Relaxed surfaces of NaSnBr3 (R3c)

Miller indices refer to the conventional cell with roughly a = 7.7 Å, c = 19.0 Å. A slab's termination, or an adsorbate's site, needn't be the most stable one. Unless it was free, the lattice is the bulk crystal's, which may come from another functional.

A (01-12) slab (18 Br, 6 Na and 6 Sn atoms), relaxed in r2SCAN+rVV10 with the first 10 atoms held:
30
Lattice="7.5384 0 0 0 7.8997 0 0 0 28.9201" pbc="T T F"
Br 6.318 0.244 12.858
Br 4.99 4.194 12.858
Na 3.769 1.506 13.306
Na 0 5.456 13.306
Br 1.553 3.244 14.297
Br 2.216 7.194 14.297
Sn 0 0.697 15.379
Sn 3.769 4.647 15.379
Br 4.765 2.079 16.062
Br 6.543 6.029 16.062
Br 2.621 3.824 7.345
Br 1.148 7.774 7.345
Na 3.678 1.106 7.883
Na 0.091 5.056 7.883
Br 5.984 2.823 8.679
Br 5.324 6.772 8.679
Sn 0.022 0.328 9.808
Sn 3.747 4.278 9.808
Br 2.74 1.705 10.591
Br 1.029 5.655 10.591
Br 1.143 0.696 18.426
Br 2.626 4.646 18.426
Na 3.785 1.835 18.79
Na 7.523 5.785 18.79
Br 5.978 3.557 19.714
Br 5.33 7.507 19.714
Sn 0.005 0.946 20.891
Sn 3.764 4.896 20.891
Br 2.765 2.415 21.534
Br 1.004 6.365 21.534

A (01-12) slab (18 Br, 6 Na and 6 Sn atoms), relaxed in r2SCAN+rVV10 with the first 16 atoms held:
30
Lattice="7.5384 0 0 0 7.8997 0 0 0 31.1648" pbc="T T F"
Br 5.986 2.891 11.777
Br 5.322 6.841 11.777
Sn 0 0.344 12.858
Sn 3.769 4.294 12.858
Br 2.774 1.726 13.541
Br 0.996 5.676 13.541
Br 6.318 0.244 15.786
Br 4.99 4.194 15.786
Na 3.769 1.506 16.233
Na 0 5.456 16.233
Br 1.553 3.244 17.225
Br 2.216 7.194 17.225
Sn 0 0.697 18.307
Sn 3.769 4.647 18.307
Br 4.765 2.079 18.989
Br 6.543 6.029 18.989
Sn 0.017 7.758 7.668
Br 6.577 5.381 8.075
Br 5.367 1.184 8.157
Br 1.202 7.846 10.254
Br 2.658 3.903 10.371
Na 3.871 1.217 10.64
Na 0.037 5.025 10.74
Br 2.792 4.525 21.256
Br 1.511 0.552 21.422
Na 0.277 5.669 21.466
Na 4.037 2.027 21.682
Br 6.415 3.407 22.686
Br 5.662 7.583 22.832
Sn 0.11 1.248 23.6

A (11-26) slab (30 Br, 10 Na and 10 Sn atoms), relaxed in r2SCAN+rVV10 with the first 20 atoms held:
50
Lattice="10.9194 0 0 -5.2043 11.9749 0 0 0 27.7072" pbc="T T F"
Br -1.785 8.506 12.05
Br -0.41 4.918 12.198
Br 1.275 0.412 12.417
Na -1.257 11.318 12.373
Na 4.203 11.318 12.373
Sn 0.76 7.448 12.724
Sn 6.219 7.448 12.724
Br 3.674 6.201 12.853
Br 1.53 10.507 13.072
Br 5.049 1.985 13.22
Br 9.134 1.388 14.531
Br 5.305 9.774 14.679
Na -1.257 4.199 14.854
Na 4.203 4.199 14.854
Br 6.99 5.269 14.898
Sn 0.76 0.33 15.205
Sn 6.219 0.33 15.205
Br -1.53 11.057 15.335
Br 1.53 3.389 15.553
Br -0.155 6.842 15.701
Br 6.267 2.583 7.369
Na 8.999 1.844 7.595
Na 3.549 1.511 7.685
Br 0.8 0.86 7.975
Br -0.668 4.349 8.208
Br 3.139 3.774 9.417
Br -0.376 11.971 9.718
Na -1.503 6.462 9.961
Na 3.871 6.557 9.994
Br 1.218 7.648 10.014
Sn 0.55 2.737 10.087
Sn 5.982 2.444 10.193
Br 8.608 1.339 10.381
Br 6.704 5.687 10.532
Br 5.159 9.083 10.782
Br 3.951 6.269 16.896
Br 5.285 2.663 17.194
Na 4.605 9.029 17.332
Na -0.877 9.116 17.329
Br 1.94 10.038 17.295
Sn 6.421 5.094 17.575
Sn 0.912 5.18 17.608
Br -1.506 3.926 17.805
Br -3.515 8.282 17.902
Br 5.701 11.662 18.393
Br -1.015 11.275 19.327
Br 0.242 7.703 19.742
Sn -4.125 9.864 20.031
Sn 1.331 10.132 19.955
Br 4.443 8.562 20.232

A (10-14) slab (18 Br, 6 Na and 6 Sn atoms), relaxed in r2SCAN+rVV10 with the first 10 atoms held:
30
Lattice="7.5384 0 0 0 10.9194 0 0 0 25.7031" pbc="T T F"
Sn 3.769 5.198 11.352
Sn 3.769 10.657 11.352
Br 2.549 2.653 11.64
Br 4.99 8.112 11.64
Br 5.986 4.028 12.681
Br 1.553 9.487 12.681
Br 4.765 0.253 13.958
Br 2.774 5.713 13.958
Na 3.769 2.926 14.352
Na 3.769 8.385 14.352
Sn 7.338 0.1 7.591
Sn 0.2 5.559 7.591
Br 1.451 3.197 7.834
Br 6.087 8.656 7.834
Br 5.483 4.504 8.535
Br 2.055 9.964 8.535
Br 6.582 0.703 10.148
Br 0.957 6.163 10.148
Na 0.04 3.353 10.416
Na 7.498 8.813 10.416
Sn 7.372 4.954 15.429
Sn 0.166 10.414 15.429
Br 1.292 2.094 15.659
Br 6.247 7.553 15.659
Br 5.229 3.779 16.671
Br 2.309 9.239 16.671
Br 0.913 5.218 18.04
Br 6.625 10.677 18.04
Na 7.359 2.502 18.073
Na 0.18 7.961 18.073

A (11-23) slab (24 Br, 8 Na and 8 Sn atoms), relaxed in r2SCAN+rVV10 with the first 12 atoms held:
40
Lattice="7.8997 0 0 3.5968 12.5517 0 0 0 28.3919" pbc="T T F"
Na 9.406 6.36 12.387
Sn 0.697 2.064 12.619
Br 6.029 2.665 13.666
Br 7.194 7.328 13.954
Na 5.456 9.755 14.023
Br 8.144 11.049 14.15
Br 3.244 7.926 14.242
Sn 4.647 5.46 14.255
Br 2.079 4.266 14.438
Br 4.194 12.245 14.726
Na 5.809 0.599 15.659
Sn 8.597 8.855 15.891
Br 3.85 9.974 7.462
Br 2.589 6.367 7.571
Na 9.106 8.861 7.692
Br 7.743 11.259 8.177
Sn 4.227 7.811 9.122
Na 5.045 12.015 9.092
Br 9.903 8.593 10.524
Br 7.178 0.585 10.598
Br 3.217 1.254 10.786
Na 5.523 3.017 10.803
Br 8.216 4.178 10.89
Sn 8.163 11.336 10.93
Br 5.658 10.089 11.182
Br 4.253 5.484 11.515
Br 5.995 9.394 16.914
Br 3.593 1.585 17.131
Na 1.844 3.95 17.309
Br 7.526 2.162 17.408
Sn 4.525 12.253 17.461
Br 4.599 5.166 17.577
Br 9.982 11.041 17.737
Br 8.57 6.457 18.024
Na 5.864 7.354 18.945
Sn 4.82 2.978 19.213
Br 2.378 3.498 20.192
Br 7.517 8.924 20.693
Sn 8.803 6.613 20.768
Br 6.497 5.296 21.022
